Relaxed structures from a DFT study of the asymmetric 26.5° grain boundary (7 -12 4)/(-13 -6 2) (Σ19) in L12 Al3Sc

They can include metastable forms and reference structures, such as a clean host or a free molecule. Learned potentials proposed many of the starting structures, and made any amorphous part.

A form of the boundary (309 Al and 103 Sc atoms), relaxed in r2SCAN:
412
Lattice="12.923 0 -0.0011 1.2923 18.6826 0.0132 -0.3987 1.4792 30.1002" pbc="T T T"
Al 3.878 16.266 0.14
Al 10.333 16.272 0.134
Al 5.824 4.51 0.267
Sc 12.271 4.515 0.284
Al 2.603 11.445 0.446
Al 9.027 11.443 0.408
Sc 5.806 18.369 0.568
Al 12.28 18.378 0.567
Al 1.294 6.608 0.71
Al 7.761 6.615 0.697
Sc 10.99 13.546 0.822
Al 4.523 13.535 0.864
Al 6.461 1.789 0.991
Al 12.918 1.788 1.004
Sc 3.254 8.714 1.146
Al 9.684 8.717 1.124
Al 12.934 15.659 1.245
Al 6.456 15.64 1.273
Al 1.937 3.887 1.437
Sc 8.397 3.887 1.421
Al 11.645 10.809 1.536
Al 5.177 10.817 1.605
Sc 1.94 17.742 1.701
Al 8.393 17.749 1.697
Al 3.887 5.981 1.837
Al 10.33 5.985 1.833
Sc 7.081 12.915 2.013
Al 13.6 12.922 1.972
Al 2.576 1.166 2.143
Al 9.038 1.172 2.137
Sc 12.292 8.071 2.232
Al 5.835 8.107 2.288
Al 2.581 15.013 2.415
Al 9.047 15.006 2.427
Sc 4.523 3.266 2.552
Al 10.979 3.255 2.568
Al 1.334 10.183 2.695
Al 7.74 10.201 2.748
Al 4.51 17.131 2.835
Sc 10.981 17.145 2.819
Al 6.455 5.367 2.949
Al 12.914 5.343 2.975
Al 9.681 12.227 3.018
Al 5.15 0.547 3.237
Sc 3.245 12.298 3.174
Al 11.63 0.552 3.274
Al 1.969 7.419 3.374
Sc 8.395 7.465 3.426
Al 11.705 14.442 3.449
Al 5.149 14.388 3.574
Sc 0.648 2.648 3.712
Al 7.101 2.666 3.695
Al 10.357 9.566 3.764
Al 3.928 9.565 3.912
Sc 7.072 16.513 3.953
Al 13.563 16.486 3.98
Al 2.599 4.724 4.145
Al 9.04 4.719 4.103
Sc 12.345 11.713 4.191
Al 5.792 11.667 4.427
Al 2.586 18.604 4.431
Al 9.026 18.619 4.421
Sc 4.546 6.822 4.495
Al 10.975 6.836 4.502
Al 1.328 13.783 4.718
Al 7.633 13.786 4.725
Al 13.046 8.888 4.847
Al 3.21 2.029 4.854
Sc 9.632 2.009 4.879
Al 6.472 8.96 5.057
Sc 3.228 15.865 5.082
Al 9.643 15.97 5.07
Al 11.599 4.054 5.287
Al 5.144 4.159 5.329
Al 10.171 13.388 5.295
Al 2.06 11.003 5.469
Sc 8.486 11.103 5.498
Al 5.146 17.981 5.547
Al 11.644 17.978 5.499
Sc 0.597 6.161 5.643
Al 7.089 6.164 5.649
Sc 5.79 1.457 5.846
Al 12.294 1.423 5.97
Al 2.679 8.165 6.069
Al 9.022 8.342 6.146
Al 11.242 10.268 6.202
Al 3.79 13.151 6.176
Al 5.784 15.246 6.241
Sc 12.153 15.155 6.227
Al 1.345 3.482 6.479
Al 1.297 17.239 6.65
Al 7.723 17.417 6.637
Al 7.653 3.515 6.685
Sc 9.654 5.583 6.721
Al 3.258 5.561 6.902
Sc 4.526 10.298 6.892
Al 13.234 12.49 6.968
Al 11.552 7.687 7.109
Sc 1.958 0.757 7.237
Al 5.26 7.413 7.246
Al 6.387 12.602 7.176
Sc 8.498 14.633 7.404
Sc 0.829 9.471 7.545
Al 10.539 12.404 7.508
Al 10.252 2.825 7.6
Al 3.97 3.004 7.565
Al 1.888 14.677 7.625
Al 10.277 16.941 7.635
Al 7.235 9.849 7.785
Al 3.854 16.642 7.784
Al 12.065 4.775 8.015
Sc 12.425 18.793 8.1
Al 6.065 18.964 8.092
Sc 7.819 0.919 8.243
Al 7.201 5.933 8.32
Al 0.854 6.769 8.354
Sc 10.033 9.764 8.468
Al 12.866 2.337 8.672
Al 5.984 15.71 8.845
Al 3.146 7.863 8.897
Al 12.44 16.016 8.893
Al 9.627 7.105 9.145
Al 12.493 11.179 9.098
Sc 2.372 12.211 9.105
Al 6.29 3.224 9.25
Al 8.497 12.143 9.206
Sc 1.954 4.376 9.282
Al 1.8 17.47 9.376
Al 8.229 17.009 9.464
Al 5.686 8.614 9.605
Al 12.104 8.485 9.765
Al 5.118 13.165 9.763
Sc 8.941 4.489 9.938
Sc 11.297 13.513 9.919
Al 4.37 18.358 9.942
Al 10.73 18.209 10.131
Sc 4.975 5.768 10.224
Al 1.704 9.721 10.283
Al 8.109 9.576 10.359
Al 1.112 14.501 10.405
Al 5.684 0.741 10.522
Al 11.588 5.646 10.598
Sc 7.616 14.446 10.611
Al 11.995 0.821 10.669
Al 4.345 10.724 10.706
Sc 3.723 15.622 10.799
Al 1.676 1.937 10.888
Al 8.26 1.897 10.987
Al 10.672 10.803 10.986
Al 7.553 6.877 11.111
Al 10.124 15.705 11.113
Sc 1.152 7.02 11.156
Al 4.218 3.065 11.283
Al 6.862 11.843 11.443
Al 13.365 12.013 11.465
Al 6.265 16.82 11.528
Al 10.865 3.143 11.618
Sc 12.763 16.835 11.567
Al 3.707 8.11 11.671
Sc 10.146 8.072 11.779
Al 3.075 13.047 11.89
Al 6.871 4.234 12.014
Al 2.416 18.028 12.043
Al 0.506 4.24 12.051
Al 9.48 13.046 12.089
Sc 8.831 17.982 12.177
Sc 6.242 9.216 12.392
Al 12.724 9.288 12.38
Al 3.042 5.364 12.482
Al 5.606 14.197 12.564
Al 12.074 14.234 12.608
Sc 4.99 19.15 12.629
Al 9.482 5.412 12.703
Al 11.424 19.143 12.72
Sc 2.392 10.432 12.931
Al 8.817 10.4 13.023
Al 6.257 1.651 13.136
Al 1.768 15.351 13.069
Al 5.602 6.547 13.16
Al 8.207 15.378 13.225
Sc 12.721 1.632 13.253
Al 12.103 6.571 13.281
Al 4.965 11.576 13.501
Sc 11.419 11.595 13.599
Al 4.322 16.518 13.634
Al 2.382 2.803 13.651
Sc 8.829 2.792 13.724
Al 1.754 7.752 13.835
Al 10.784 16.536 13.764
Al 8.203 7.733 13.857
Al 1.098 12.765 14.108
Sc 4.954 3.945 14.181
Sc 7.549 12.753 14.175
Al 13.385 17.665 14.235
Al 11.426 3.974 14.281
Al 6.906 17.675 14.259
Al 4.322 8.927 14.423
Al 10.785 8.917 14.485
Sc 3.68 13.894 14.669
Al 3.055 18.852 14.747
Sc 1.101 5.118 14.815
Al 7.551 5.114 14.796
Al 10.133 13.915 14.774
Al 9.483 18.849 14.827
Al 6.907 10.092 15.05
Al 13.369 10.092 15.048
Al 4.331 1.335 15.272
Al 3.681 6.269 15.325
Al 6.263 15.069 15.303
Sc 12.714 15.066 15.284
Al 10.759 1.332 15.352
Sc 10.134 6.29 15.43
Al 3.029 11.266 15.614
Al 9.492 11.256 15.676
Al 6.908 2.508 15.84
Al 2.388 16.21 15.818
Al 0.429 2.518 15.864
Sc 6.265 7.43 15.924
Sc 8.86 16.238 15.918
Al 12.716 7.418 15.992
Al 5.611 12.45 16.242
Al 3.03 3.647 16.335
Al 12.06 12.432 16.264
Sc 4.985 17.391 16.376
Al 11.432 17.38 16.448
Al 9.492 3.665 16.465
Sc 2.395 8.588 16.5
Al 8.849 8.607 16.598
Al 1.711 13.612 16.818
Sc 1.093 18.551 16.846
Al 5.607 4.805 16.874
Al 8.212 13.636 16.939
Al 12.046 4.833 17.03
Al 7.557 18.532 16.963
Al 4.997 9.783 17.077
Sc 11.422 9.751 17.168
Al 2.39 1.04 17.379
Al 4.332 14.771 17.396
Sc 8.824 1.033 17.47
Al 1.74 5.949 17.491
Al 8.208 5.986 17.535
Al 10.772 14.819 17.617
Al 1.091 10.895 17.719
Sc 7.573 10.968 17.707
Sc 4.983 2.201 17.922
Al 4.334 7.137 18.01
Al 13.308 15.944 18.048
Al 11.398 2.155 18.056
Al 6.943 15.949 18.085
Al 10.739 7.136 18.209
Sc 3.668 12.111 18.32
Al 10.107 12.073 18.428
Sc 1.052 3.349 18.532
Al 2.949 17.04 18.481
Al 7.549 3.363 18.572
Al 0.449 8.17 18.634
Al 6.952 8.34 18.656
Al 9.596 17.118 18.816
Sc 12.662 13.163 18.943
Al 3.69 4.478 18.986
Al 6.261 13.306 18.988
Al 3.142 9.38 19.113
Al 5.554 18.287 19.112
Al 12.138 18.247 19.211
Sc 10.091 4.561 19.3
Al 9.469 9.459 19.393
Al 1.819 19.362 19.43
Sc 6.198 5.738 19.488
Al 2.226 14.537 19.501
Al 8.13 19.442 19.577
Al 12.702 5.682 19.694
Al 5.705 10.607 19.74
Al 12.11 10.462 19.816
Sc 8.839 14.415 19.875
Al 3.084 1.975 19.968
Al 9.444 1.825 20.157
Sc 2.517 6.67 20.18
Sc 4.873 15.695 20.161
Al 8.697 7.018 20.336
Al 1.71 11.699 20.334
Al 8.128 11.57 20.494
Al 5.585 3.174 20.635
Al 12.014 2.713 20.723
Sc 11.86 15.808 20.817
Al 7.524 16.96 20.849
Al 5.317 8.041 20.893
Sc 11.442 7.972 20.994
Al 1.321 9.004 21.001
Al 4.187 13.078 20.954
Al 1.374 4.167 21.206
Al 10.668 12.32 21.203
Al 7.831 4.473 21.254
Al 0.948 17.846 21.427
Sc 3.781 10.419 21.631
Al 12.96 13.414 21.745
Al 6.613 14.25 21.779
Sc 5.995 19.264 21.856
Al 7.75 1.219 22.007
Sc 1.389 1.39 21.999
Al 1.749 15.408 22.084
Al 9.96 3.541 22.316
Al 6.579 10.334 22.314
Al 3.537 3.242 22.464
Al 11.927 5.506 22.474
Al 9.844 17.179 22.534
Al 3.562 17.358 22.499
Al 3.275 7.779 22.591
Sc 12.985 10.712 22.554
Sc 5.316 5.551 22.695
Al 7.427 7.581 22.923
Al 8.554 12.77 22.853
Sc 11.856 19.427 22.862
Al 2.262 12.496 22.99
Al 0.58 7.693 23.131
Sc 9.288 9.885 23.207
Al 10.556 14.622 23.197
Al 12.517 2.944 23.449
Sc 4.16 14.6 23.378
Al 6.161 16.668 23.414
Al 6.091 2.766 23.462
Al 12.469 16.702 23.62
Al 8.03 4.937 23.858
Sc 1.661 5.028 23.872
Al 10.024 7.032 23.923
Al 2.572 9.916 23.897
Al 4.792 11.841 23.953
Al 11.135 12.019 24.03
Al 1.52 18.76 24.129
Sc 8.024 18.726 24.253
Al 6.725 14.02 24.45
Sc 13.217 14.022 24.456
Al 2.17 2.205 24.6
Al 8.668 2.202 24.552
Sc 5.328 9.08 24.601
Al 11.754 9.181 24.63
Al 3.643 6.795 24.804
Al 8.67 16.024 24.77
Al 2.215 16.129 24.812
Al 4.171 4.213 25.029
Sc 10.586 4.318 25.017
Al 7.342 11.223 25.042
Sc 4.182 18.174 25.22
Al 10.604 18.154 25.245
Al 0.768 11.295 25.252
Al 6.181 6.397 25.374
Al 12.486 6.4 25.381
Al 2.839 13.347 25.597
Sc 9.268 13.361 25.604
Al 4.788 1.564 25.678
Al 11.228 1.58 25.668
Al 8.022 8.517 25.672
Sc 1.469 8.47 25.909
Al 4.774 15.465 25.996
Al 11.215 15.459 25.954
Al 0.251 3.697 26.119
Sc 6.742 3.671 26.146
Al 9.886 10.618 26.187
Al 3.458 10.617 26.335
Al 6.713 17.517 26.404
Sc 13.166 17.536 26.387
Al 8.666 5.796 26.525
Al 2.109 5.742 26.65
Sc 5.419 12.718 26.673
Al 11.846 12.764 26.725
Al 2.184 19.632 26.825
Sc 10.569 7.885 26.925
Al 8.664 19.636 26.862
Al 4.134 7.956 27.081
Al 0.9 14.84 27.124
Al 7.359 14.816 27.15
Sc 2.833 3.038 27.28
Al 9.304 3.053 27.264
Al 6.074 9.982 27.351
Al 12.48 10 27.404
Al 2.835 16.928 27.531
Sc 9.291 16.917 27.548
Al 4.767 5.177 27.672
Al 11.233 5.171 27.684
Al 7.979 12.077 27.811
Sc 1.522 12.113 27.867
Al 4.776 19.011 27.962
Al 11.238 19.017 27.956
Al 0.214 7.261 28.127
Sc 6.733 7.268 28.086
Al 3.484 14.198 28.266
Al 9.927 14.203 28.262
Al 5.421 2.434 28.402
Sc 11.874 2.441 28.398
Al 8.637 9.367 28.494
Al 2.169 9.374 28.563
Sc 5.417 16.296 28.678
Al 11.877 16.297 28.662
Al 7.358 4.543 28.827
Al 0.88 4.524 28.854
Al 4.13 11.467 28.975
Sc 10.56 11.469 28.953
Al 0.896 18.395 29.095
Al 7.353 18.394 29.108
Al 9.291 6.648 29.235
Sc 2.824 6.638 29.277
Al 6.053 13.568 29.402
Al 12.52 13.576 29.389
Al 1.534 1.805 29.532
Sc 8.008 1.814 29.531
Al 4.787 8.74 29.691
Al 11.211 8.738 29.653
Sc 1.543 15.668 29.815
Al 7.99 15.673 29.832
Al 3.481 3.911 29.966
Al 9.936 3.918 29.959
Al 0.247 10.82 30.1
Sc 6.709 10.82 30.1

A form of the boundary (309 Al and 103 Sc atoms), relaxed in r2SCAN:
412
Lattice="12.923 0 -0.0055 1.2923 18.6826 0.0142 -0.3471 1.7829 30.0939" pbc="T T T"
Al 3.88 16.258 0.12
Al 10.334 16.266 0.106
Al 5.819 4.515 0.301
Sc 12.272 4.518 0.307
Al 2.604 11.442 0.43
Al 9.03 11.44 0.389
Sc 5.811 18.366 0.559
Al 12.277 18.379 0.561
Al 1.295 6.609 0.732
Al 7.758 6.62 0.72
Al 4.524 13.528 0.842
Sc 10.992 13.541 0.8
Al 6.457 1.794 1.012
Al 12.916 1.791 1.015
Al 9.686 8.717 1.131
Sc 3.252 8.713 1.161
Al 6.459 15.631 1.246
Al 12.932 15.655 1.223
Sc 8.396 3.895 1.443
Al 1.941 3.894 1.463
Al 11.648 10.806 1.525
Al 5.178 10.813 1.598
Sc 1.938 17.736 1.682
Al 8.394 17.748 1.681
Al 3.888 5.981 1.863
Al 10.329 5.993 1.854
Sc 7.085 12.911 1.99
Al 13.601 12.916 1.951
Al 2.579 1.165 2.146
Al 9.037 1.18 2.145
Al 5.835 8.105 2.299
Sc 12.298 8.07 2.254
Al 2.582 15.003 2.39
Al 9.052 14.999 2.398
Sc 4.513 3.272 2.608
Al 10.974 3.263 2.591
Al 1.338 10.183 2.697
Al 7.741 10.199 2.744
Al 4.512 17.112 2.804
Sc 10.979 17.14 2.79
Al 12.913 5.344 3.004
Al 6.448 5.363 2.988
Al 9.685 12.222 2.995
Al 5.147 0.544 3.238
Sc 3.246 12.293 3.155
Al 11.622 0.555 3.26
Al 1.975 7.41 3.409
Al 11.71 14.439 3.425
Sc 8.394 7.468 3.456
Al 5.15 14.376 3.552
Sc 0.652 2.648 3.717
Al 7.09 2.671 3.725
Al 10.364 9.569 3.767
Al 3.927 9.56 3.922
Sc 7.08 16.498 3.914
Al 13.553 16.476 3.952
Al 9.035 4.722 4.131
Al 2.59 4.733 4.188
Sc 12.349 11.712 4.176
Al 5.797 11.664 4.408
Al 2.57 18.582 4.378
Al 9.026 18.622 4.39
Sc 4.546 6.821 4.521
Al 10.976 6.845 4.535
Al 1.326 13.78 4.693
Al 7.628 13.782 4.706
Al 3.203 2.028 4.915
Sc 9.622 2.018 4.91
Al 13.059 8.886 4.875
Al 9.655 15.98 5.04
Al 6.477 8.963 5.069
Sc 3.224 15.856 5.053
Al 11.595 4.07 5.311
Al 10.166 13.4 5.263
Al 5.067 4.156 5.477
Al 2.067 10.997 5.466
Sc 8.499 11.116 5.473
Al 5.149 17.94 5.489
Al 11.653 17.982 5.472
Sc 0.6 6.165 5.681
Al 7.06 6.173 5.683
Sc 5.767 1.423 5.862
Al 12.288 1.439 5.93
Al 2.7 8.115 6.131
Al 3.799 13.151 6.149
Al 9.042 8.374 6.174
Al 11.26 10.286 6.202
Al 5.789 15.229 6.213
Sc 12.137 15.156 6.215
Al 1.403 3.482 6.52
Al 7.595 3.549 6.641
Al 1.259 17.207 6.606
Al 7.765 17.395 6.571
Sc 9.632 5.61 6.748
Sc 4.536 10.285 6.866
Al 13.247 12.492 6.938
Sc 1.883 0.608 7.081
Al 11.576 7.695 7.15
Al 3.21 5.44 7.228
Al 6.391 12.619 7.152
Al 5.179 7.346 7.296
Sc 8.521 14.655 7.375
Al 10.566 12.45 7.482
Al 10.219 2.86 7.646
Sc 0.848 9.471 7.578
Al 1.86 14.673 7.568
Al 10.272 17.016 7.616
Al 7.265 9.919 7.774
Al 3.843 16.597 7.753
Al 12.029 4.767 8.043
Al 6.043 18.665 8.026
Sc 12.468 18.843 8.07
Sc 7.759 1.028 8.248
Al 7.208 6.008 8.364
Al 0.927 6.66 8.429
Sc 10.071 9.837 8.476
Al 0.184 2.384 8.616
Sc 3.687 2.646 8.622
Al 6.021 15.839 8.797
Al 3.162 8.103 8.89
Al 12.413 16.09 8.875
Al 9.589 7.227 9.149
Al 12.518 11.243 9.09
Sc 2.396 12.268 9.081
Al 8.529 12.233 9.205
Al 1.784 17.495 9.333
Al 6.424 3.466 9.353
Al 8.222 17.139 9.427
Al 5.71 8.735 9.579
Al 12.132 8.534 9.777
Al 5.13 13.294 9.754
Al 2.151 4.707 9.947
Sc 11.311 13.605 9.885
Al 4.258 18.588 9.883
Sc 9.015 4.636 9.983
Al 10.742 18.362 10.096
Sc 4.928 5.922 10.24
Al 1.687 9.834 10.319
Al 5.646 0.927 10.421
Al 8.124 9.696 10.354
Al 1.144 14.62 10.357
Al 12.064 0.983 10.621
Al 11.592 5.809 10.617
Sc 7.632 14.569 10.58
Al 4.368 10.839 10.7
Sc 3.748 15.778 10.78
Al 8.264 2.059 10.985
Al 1.702 2.185 10.972
Al 10.69 10.916 10.975
Al 7.555 7.021 11.122
Al 10.142 15.839 11.065
Sc 1.176 7.133 11.203
Al 4.343 3.293 11.436
Al 6.879 11.972 11.43
Al 13.386 12.14 11.438
Al 6.272 16.988 11.465
Sc 12.773 16.986 11.534
Al 10.905 3.288 11.638
Al 3.721 8.264 11.694
Sc 10.149 8.206 11.79
Al 3.092 13.188 11.858
Al 2.427 18.167 12.029
Al 6.93 4.408 12.061
Al 9.495 13.175 12.059
Sc 8.835 18.151 12.129
Al 0.488 4.435 12.175
Sc 6.259 9.356 12.392
Al 12.733 9.414 12.389
Al 5.624 14.347 12.532
Al 3.068 5.578 12.621
Al 12.091 14.371 12.559
Sc 5.004 19.331 12.585
Al 9.516 5.558 12.728
Al 11.449 19.3 12.699
Sc 2.411 10.575 12.931
Al 8.832 10.541 13.015
Al 1.792 15.499 13.023
Al 6.281 1.813 13.124
Sc 12.753 1.791 13.246
Al 5.632 6.707 13.19
Al 8.215 15.533 13.183
Al 12.115 6.734 13.321
Al 4.986 11.722 13.488
Sc 11.438 11.737 13.575
Al 4.348 16.681 13.598
Sc 8.862 2.938 13.744
Al 2.405 2.979 13.684
Al 10.794 16.686 13.716
Al 1.772 7.911 13.87
Al 8.22 7.885 13.873
Al 1.122 12.905 14.074
Sc 7.563 12.903 14.148
Sc 4.988 4.105 14.217
Al 6.92 17.84 14.229
Al 13.398 17.823 14.207
Al 11.446 4.118 14.326
Al 4.345 9.081 14.436
Al 10.798 9.069 14.492
Sc 3.701 14.049 14.639
Al 10.149 14.062 14.723
Al 3.075 19.008 14.733
Al 7.579 5.26 14.829
Al 9.505 18.997 14.813
Sc 1.115 5.284 14.881
Al 6.928 10.245 15.046
Al 13.389 10.245 15.041
Sc 12.741 15.205 15.211
Al 4.35 1.492 15.28
Al 6.276 15.23 15.263
Al 10.781 1.481 15.36
Al 3.707 6.427 15.369
Sc 10.154 6.44 15.453
Al 3.057 11.421 15.6
Al 9.51 11.408 15.657
Al 2.409 16.371 15.766
Al 6.936 2.649 15.864
Al 0.457 2.666 15.885
Sc 6.292 7.586 15.944
Sc 8.867 16.384 15.875
Al 12.733 7.585 16.018
Al 5.635 12.604 16.22
Al 12.084 12.578 16.222
Sc 4.994 17.551 16.348
Al 3.062 3.803 16.376
Al 11.451 17.511 16.408
Al 9.508 3.809 16.494
Sc 2.417 8.753 16.518
Al 8.869 8.767 16.605
Al 1.741 13.756 16.772
Sc 1.103 18.698 16.846
Al 5.641 4.956 16.91
Al 8.223 13.782 16.903
Al 7.575 18.676 16.968
Al 12.064 4.99 17.07
Al 5.023 9.948 17.078
Sc 11.445 9.914 17.161
Al 2.406 1.189 17.393
Al 4.34 14.931 17.364
Sc 8.852 1.159 17.508
Al 1.764 6.118 17.533
Al 10.787 14.911 17.471
Al 8.232 6.142 17.56
Al 1.122 11.076 17.703
Sc 7.597 11.134 17.7
Al 13.367 16.054 17.917
Sc 5.021 2.339 17.964
Al 4.361 7.314 18.033
Al 6.926 16.082 18.031
Al 11.429 2.322 18.063
Al 10.764 7.302 18.234
Sc 3.706 12.284 18.302
Al 10.134 12.225 18.398
Al 2.951 17.201 18.454
Sc 1.083 3.503 18.558
Al 7.584 3.502 18.627
Al 0.469 8.35 18.655
Al 6.976 8.517 18.663
Al 9.513 17.196 18.656
Sc 12.679 13.356 18.89
Al 3.713 4.65 19.027
Al 6.3 13.468 18.97
Al 3.165 9.573 19.117
Al 12.154 18.304 19.12
Al 5.591 18.431 19.107
Sc 10.108 4.711 19.313
Al 9.487 9.65 19.392
Sc 6.224 5.92 19.512
Al 2.264 14.68 19.475
Al 1.792 19.506 19.471
Al 12.711 5.869 19.736
Al 5.731 10.793 19.738
Al 8.209 19.562 19.672
Al 12.169 10.655 19.773
Sc 8.928 14.567 19.852
Al 3.113 2.127 19.997
Al 11.705 15.782 20.145
Sc 4.84 15.854 20.109
Al 9.597 1.901 20.209
Sc 2.545 6.884 20.207
Al 8.725 7.195 20.338
Al 1.723 11.955 20.316
Al 8.146 11.754 20.513
Al 5.634 3.35 20.665
Al 7.432 17.023 20.74
Al 12.072 2.994 20.759
Al 5.327 8.256 20.887
Al 4.266 13.263 20.943
Sc 11.46 8.221 21.011
Al 1.338 9.247 21.002
Al 1.443 4.399 21.218
Al 10.694 12.387 21.202
Al 7.835 4.65 21.295
Sc 10.168 17.843 21.47
Al 13.671 18.106 21.477
Sc 3.785 10.652 21.617
Al 12.928 13.83 21.663
Al 6.647 14.481 21.729
Sc 6.096 19.461 21.845
Sc 1.388 1.646 22.022
Al 1.826 15.722 22.049
Al 7.813 1.824 22.066
Al 10.013 3.893 22.339
Al 6.59 10.57 22.318
Al 3.636 17.629 22.446
Al 3.584 3.473 22.476
Al 11.995 5.816 22.524
Sc 13.008 11.018 22.515
Al 3.289 8.039 22.61
Sc 5.335 5.834 22.718
Al 8.677 13.143 22.797
Al 7.465 7.871 22.941
Al 2.279 12.794 22.943
Al 10.645 15.049 22.865
Sc 11.972 19.881 23.011
Al 0.609 7.997 23.155
Sc 9.32 10.204 23.226
Sc 4.224 14.879 23.344
Al 6.091 3.094 23.522
Al 12.596 3.282 23.486
Al 6.26 16.941 23.451
Al 12.452 17.007 23.572
Sc 1.719 5.334 23.877
Al 8.067 5.26 23.879
Al 10.057 7.338 23.944
Al 2.595 10.203 23.89
Al 4.813 12.115 23.919
Al 11.156 12.375 23.962
Al 1.568 19.05 24.163
Sc 8.088 19.066 24.231
Al 6.795 14.316 24.409
Sc 13.255 14.325 24.411
Al 2.203 2.507 24.621
Al 8.706 2.55 24.603
Sc 5.356 9.373 24.62
Al 11.788 9.492 24.627
Al 8.788 16.333 24.615
Al 3.689 7.09 24.829
Al 2.26 16.42 24.782
Sc 10.632 4.633 25.04
Al 7.378 11.526 25.023
Al 4.2 4.51 25.052
Al 0.797 11.604 25.217
Sc 4.234 18.471 25.182
Al 10.652 18.461 25.178
Al 6.228 6.707 25.386
Al 12.529 6.709 25.399
Al 2.88 13.644 25.557
Sc 9.31 13.668 25.571
Al 4.829 1.867 25.702
Al 11.285 1.907 25.715
Al 8.058 8.825 25.685
Sc 1.506 8.777 25.917
Al 11.265 15.756 25.904
Al 4.821 15.767 25.961
Al 0.303 4.013 26.14
Sc 6.775 3.991 26.179
Al 9.929 10.929 26.171
Al 3.491 10.92 26.325
Al 6.765 17.818 26.367
Sc 13.203 17.841 26.376
Al 8.705 6.113 26.54
Sc 5.462 13.021 26.636
Al 2.145 6.05 26.668
Al 11.881 13.079 26.683
Al 2.234 19.935 26.832
Sc 10.61 8.196 26.937
Al 8.709 19.946 26.854
Al 4.171 8.267 27.097
Al 0.943 15.145 27.088
Al 7.407 15.126 27.104
Sc 2.876 3.349 27.302
Al 9.343 3.377 27.288
Al 6.115 10.29 27.349
Al 12.517 10.306 27.395
Al 2.882 17.226 27.502
Sc 9.343 17.218 27.485
Al 4.804 5.49 27.694
Al 11.273 5.486 27.702
Sc 1.557 12.419 27.838
Al 8.021 12.384 27.793
Al 4.818 19.31 27.947
Al 11.277 19.325 27.946
Al 0.254 7.574 28.141
Sc 6.77 7.578 28.103
Al 3.527 14.497 28.239
Al 9.968 14.508 28.229
Al 5.462 2.741 28.411
Sc 11.917 2.753 28.41
Al 8.677 9.677 28.494
Al 2.207 9.684 28.567
Sc 5.46 16.594 28.65
Al 11.914 16.596 28.629
Al 7.396 4.858 28.847
Al 0.924 4.835 28.87
Sc 10.604 11.777 28.932
Al 4.169 11.773 28.961
Al 0.939 18.699 29.077
Al 7.399 18.695 29.08
Sc 2.864 6.948 29.292
Al 9.331 6.961 29.25
Al 6.097 13.869 29.372
Al 12.56 13.88 29.361
Al 1.578 2.111 29.531
Sc 8.045 2.124 29.533
Al 4.826 9.05 29.703
Al 11.251 9.047 29.662
Sc 1.584 15.971 29.785
Al 8.037 15.974 29.791
Al 3.522 4.223 29.986
Al 9.976 4.231 29.973
Al 0.299 11.124 30.094
Sc 6.761 11.124 30.094
